Relaxed structures: Fm-3m LaTe(100) on Fm-3m LaSb(100)

1 cell of LaTe(100) on 1 of LaSb(100), with [01-1] along [011]; the film is strained by +1.1% and +1.1% in the plane and +0.0% along its normal. The learned potential PET-MAD placed the film on the substrate, for up to three pairs of terminations. DFT then relaxed up to 6 Å on each side of the interface, with the rest of the substrate held and the rest of the film rigid, and the same atoms of each slab alone.

The interface (8 La, 4 Sb and 4 Te atoms), relaxed in r2SCAN+rVV10:
16
Lattice="4.6235 0 0 0 4.6235 0 0 0 36" pbc="T T F"
Sb 4.62 0.015 6.577
La 2.312 2.329 6.738
La 0.005 0.013 9.866
Sb 2.307 2.323 9.896
Sb 0.001 0.005 13.134
La 2.313 2.316 13.135
La 0.005 4.623 16.341
Sb 2.316 2.311 16.432
La 2.316 2.31 19.62
Te 0.006 4.622 19.63
La 0.03 0.016 22.882
Te 2.339 2.327 22.864
Te 0.018 0.022 26.008
La 2.329 2.333 26.15
La 0.025 0.016 29.075
Te 2.337 2.326 29.469

The strained slab of Fm-3m LaTe(100) alone (4 La and 4 Te atoms), relaxed in r2SCAN+rVV10:
8
Lattice="4.6235 0 0 0 4.6235 0 0 0 23.04" pbc="T T F"
Te 0.099 0.05 6.504
La 2.411 2.362 6.934
La 0.097 0.055 9.837
Te 2.409 2.366 10.009
Te 0.101 0.058 13.062
La 2.411 2.369 13.204
La 0.107 0.052 16.13
Te 2.419 2.362 16.523
